Relaxed surfaces of FeCuGa (P4/nmm)

Miller indices refer to the conventional cell with roughly a = 3.0 Å, c = 8.5 Å. A slab's termination, or an adsorbate's site, needn't be the most stable one. Unless it was free, the lattice is the bulk crystal's, which may come from another functional.

A (110) slab with OH added as an adsorbate (20 Cu, 20 Fe, 20 Ga, 1 H and 1 O atoms, net moment 52.2 μB), relaxed in r2SCAN with the first 36 atoms held:
62
Lattice="-8.4332 0 0 -4.2166 -8.3799 0 0 0 22.5732" pbc="T T F"
Ga -10.541 -6.276 5.624
Ga -6.325 -6.276 5.624
Ga -8.433 -2.104 5.624
Ga -4.217 -2.104 5.624
Fe -8.433 -7.727 5.836
Fe -4.217 -7.727 5.836
Fe -6.325 -0.653 5.836
Fe -2.108 -0.653 5.836
Cu -8.433 -4.923 5.86
Cu -4.217 -4.923 5.86
Cu -6.325 -3.457 5.86
Cu -2.108 -3.457 5.86
Fe -10.541 -7.765 7.899
Fe -6.325 -7.765 7.899
Cu -10.541 -4.915 7.901
Cu -6.325 -4.915 7.901
Cu -8.433 -3.465 7.901
Cu -4.217 -3.465 7.901
Fe -8.433 -0.615 7.899
Fe -4.217 -0.615 7.899
Ga -8.433 -6.304 7.958
Ga -4.217 -6.304 7.958
Ga -6.325 -2.076 7.958
Ga -2.108 -2.076 7.958
Fe -8.433 -7.768 10.037
Fe -4.217 -7.768 10.037
Ga -10.541 -6.315 10.037
Ga -6.325 -6.315 10.037
Cu -8.433 -4.865 10.037
Cu -4.217 -4.865 10.037
Cu -6.325 -3.515 10.037
Cu -2.108 -3.515 10.037
Ga -8.433 -2.065 10.037
Ga -4.217 -2.065 10.037
Fe -6.325 -0.612 10.037
Fe -2.108 -0.612 10.037
Ga -8.404 -6.292 12.116
Cu -6.252 -4.889 12.093
Cu -8.394 -3.507 12.111
Ga -6.302 -2.088 12.115
Fe -10.526 -7.762 12.16
Fe -6.325 -7.769 12.214
Ga -4.203 -6.348 12.178
Cu -10.531 -4.932 12.177
Cu -4.162 -3.447 12.169
Ga -2.065 -2.058 12.176
Fe -4.192 -0.626 12.197
Fe -8.424 -0.611 12.258
Fe -8.649 -7.753 14.222
Cu -8.725 -4.896 14.233
Cu -4.418 -4.919 14.206
Cu -6.498 -3.502 14.21
Cu -2.371 -3.479 14.227
Fe -6.567 -0.651 14.221
Ga -6.598 -6.124 14.302
Ga -8.6 -2.289 14.371
Fe -4.462 -7.711 14.469
Ga -10.755 -6.298 14.476
Ga -4.451 -2.106 14.469
Fe -2.317 -0.715 14.458
O -1.274 -0.046 15.99
H -5.909 -7.808 16.598

A (110) slab with O2H added as an adsorbate (20 Cu, 20 Fe, 20 Ga, 1 H and 2 O atoms, net moment 52.1 μB), relaxed in r2SCAN with the first 36 atoms held:
63
Lattice="-8.4332 0 0 -4.2166 -8.3799 0 0 0 22.5732" pbc="T T F"
Ga -10.541 -6.276 5.624
Ga -6.325 -6.276 5.624
Ga -8.433 -2.104 5.624
Ga -4.217 -2.104 5.624
Fe -8.433 -7.727 5.836
Fe -4.217 -7.727 5.836
Fe -6.325 -0.653 5.836
Fe -2.108 -0.653 5.836
Cu -8.433 -4.923 5.86
Cu -4.217 -4.923 5.86
Cu -6.325 -3.457 5.86
Cu -2.108 -3.457 5.86
Fe -10.541 -7.765 7.899
Fe -6.325 -7.765 7.899
Cu -10.541 -4.915 7.901
Cu -6.325 -4.915 7.901
Cu -8.433 -3.465 7.901
Cu -4.217 -3.465 7.901
Fe -8.433 -0.615 7.899
Fe -4.217 -0.615 7.899
Ga -8.433 -6.304 7.958
Ga -4.217 -6.304 7.958
Ga -6.325 -2.076 7.958
Ga -2.108 -2.076 7.958
Fe -8.433 -7.768 10.037
Fe -4.217 -7.768 10.037
Ga -10.541 -6.315 10.037
Ga -6.325 -6.315 10.037
Cu -8.433 -4.865 10.037
Cu -4.217 -4.865 10.037
Cu -6.325 -3.515 10.037
Cu -2.108 -3.515 10.037
Ga -8.433 -2.065 10.037
Ga -4.217 -2.065 10.037
Fe -6.325 -0.612 10.037
Fe -2.108 -0.612 10.037
Ga -8.39 -6.298 12.122
Cu -6.244 -4.894 12.101
Cu -8.38 -3.501 12.116
Ga -6.29 -2.088 12.115
Fe -10.513 -7.763 12.159
Fe -6.312 -7.772 12.201
Ga -4.187 -6.345 12.176
Cu -10.512 -4.932 12.169
Cu -4.153 -3.454 12.168
Ga -2.059 -2.066 12.168
Fe -8.42 -0.612 12.248
Fe -4.184 -0.627 12.207
Fe -8.63 -7.755 14.241
Cu -8.712 -4.898 14.228
Cu -4.422 -4.923 14.208
Cu -6.506 -3.504 14.214
Cu -2.368 -3.493 14.222
Fe -6.561 -0.65 14.212
Ga -6.585 -6.139 14.344
Fe -4.458 -7.722 14.435
Ga -8.605 -2.275 14.383
Fe -2.325 -0.741 14.435
Ga -10.749 -6.3 14.467
Ga -4.456 -2.121 14.477
O -1.196 -0.182 15.941
O -6.114 -7.621 16.879
H -5.841 -8.015 17.72

A (110) slab with O2H added as an adsorbate (20 Cu, 20 Fe, 20 Ga, 1 H and 2 O atoms, net moment 51.1 μB), relaxed in r2SCAN with the first 36 atoms held:
63
Lattice="-8.4332 0 0 -4.2166 -8.3799 0 0 0 22.5732" pbc="T T F"
Ga -10.541 -6.276 5.624
Ga -6.325 -6.276 5.624
Ga -8.433 -2.104 5.624
Ga -4.217 -2.104 5.624
Fe -8.433 -7.727 5.836
Fe -4.217 -7.727 5.836
Fe -6.325 -0.653 5.836
Fe -2.108 -0.653 5.836
Cu -8.433 -4.923 5.86
Cu -4.217 -4.923 5.86
Cu -6.325 -3.457 5.86
Cu -2.108 -3.457 5.86
Fe -10.541 -7.765 7.899
Fe -6.325 -7.765 7.899
Cu -10.541 -4.915 7.901
Cu -6.325 -4.915 7.901
Cu -8.433 -3.465 7.901
Cu -4.217 -3.465 7.901
Fe -8.433 -0.615 7.899
Fe -4.217 -0.615 7.899
Ga -8.433 -6.304 7.958
Ga -4.217 -6.304 7.958
Ga -6.325 -2.076 7.958
Ga -2.108 -2.076 7.958
Fe -8.433 -7.768 10.037
Fe -4.217 -7.768 10.037
Ga -10.541 -6.315 10.037
Ga -6.325 -6.315 10.037
Cu -8.433 -4.865 10.037
Cu -4.217 -4.865 10.037
Cu -6.325 -3.515 10.037
Cu -2.108 -3.515 10.037
Ga -8.433 -2.065 10.037
Ga -4.217 -2.065 10.037
Fe -6.325 -0.612 10.037
Fe -2.108 -0.612 10.037
Ga -8.487 -6.281 12.138
Ga -4.283 -6.322 12.083
Ga -6.39 -2.065 12.12
Ga -2.165 -2.09 12.133
Fe -8.468 -0.621 12.144
Fe -4.254 -0.626 12.146
Fe -10.568 -7.751 12.185
Fe -6.358 -7.779 12.165
Cu -6.386 -4.913 12.211
Cu -8.511 -3.481 12.19
Cu -4.295 -3.452 12.161
Cu -10.614 -4.915 12.28
Cu -4.078 -4.945 14.142
Fe -8.254 -7.783 14.19
Fe -4.088 -7.771 14.212
Cu -8.171 -4.863 14.245
Cu -6.134 -3.431 14.227
Fe -6.18 -0.659 14.242
Fe -1.961 -0.644 14.242
Cu -1.994 -3.323 14.272
Ga -6.145 -6.325 14.446
Ga -8.259 -2.066 14.413
Ga -10.513 -6.442 14.525
Ga -4.095 -2.067 14.459
O -9.351 -5.469 15.799
O -10.058 -4.224 16.249
H -2.412 -4.59 16.685

A (110) slab (20 Cu, 20 Fe and 20 Ga atoms, net moment 51.6 μB), relaxed in r2SCAN with the first 36 atoms held:
60
Lattice="-8.4332 0 0 -4.2166 -8.3799 0 0 0 22.5732" pbc="T T F"
Ga -10.541 -6.276 5.624
Ga -6.325 -6.276 5.624
Ga -8.433 -2.104 5.624
Ga -4.217 -2.104 5.624
Fe -8.433 -7.727 5.836
Fe -4.217 -7.727 5.836
Fe -6.325 -0.653 5.836
Fe -2.108 -0.653 5.836
Cu -8.433 -4.923 5.86
Cu -4.217 -4.923 5.86
Cu -6.325 -3.457 5.86
Cu -2.108 -3.457 5.86
Fe -10.541 -7.765 7.899
Fe -6.325 -7.765 7.899
Cu -10.541 -4.915 7.901
Cu -6.325 -4.915 7.901
Cu -8.433 -3.465 7.901
Cu -4.217 -3.465 7.901
Fe -8.433 -0.615 7.899
Fe -4.217 -0.615 7.899
Ga -8.433 -6.304 7.958
Ga -4.217 -6.304 7.958
Ga -6.325 -2.076 7.958
Ga -2.108 -2.076 7.958
Fe -8.433 -7.768 10.037
Fe -4.217 -7.768 10.037
Ga -10.541 -6.315 10.037
Ga -6.325 -6.315 10.037
Cu -8.433 -4.865 10.037
Cu -4.217 -4.865 10.037
Cu -6.325 -3.515 10.037
Cu -2.108 -3.515 10.037
Ga -8.433 -2.065 10.037
Ga -4.217 -2.065 10.037
Fe -6.325 -0.612 10.037
Fe -2.108 -0.612 10.037
Ga -8.445 -6.296 12.125
Ga -4.229 -6.298 12.124
Ga -6.337 -2.082 12.123
Ga -2.123 -2.084 12.126
Fe -10.57 -7.754 12.18
Fe -6.356 -7.757 12.182
Cu -10.552 -4.912 12.175
Cu -6.333 -4.914 12.174
Cu -8.442 -3.467 12.173
Cu -4.227 -3.468 12.174
Fe -8.464 -0.626 12.186
Fe -4.248 -0.624 12.184
Fe -8.747 -7.729 14.246
Fe -4.535 -7.725 14.246
Cu -8.752 -4.913 14.229
Cu -4.537 -4.915 14.226
Cu -6.644 -3.465 14.227
Cu -2.428 -3.467 14.231
Fe -6.645 -0.651 14.24
Fe -2.422 -0.653 14.246
Ga -10.852 -6.261 14.469
Ga -6.639 -6.259 14.475
Ga -8.746 -2.121 14.473
Ga -4.528 -2.117 14.467
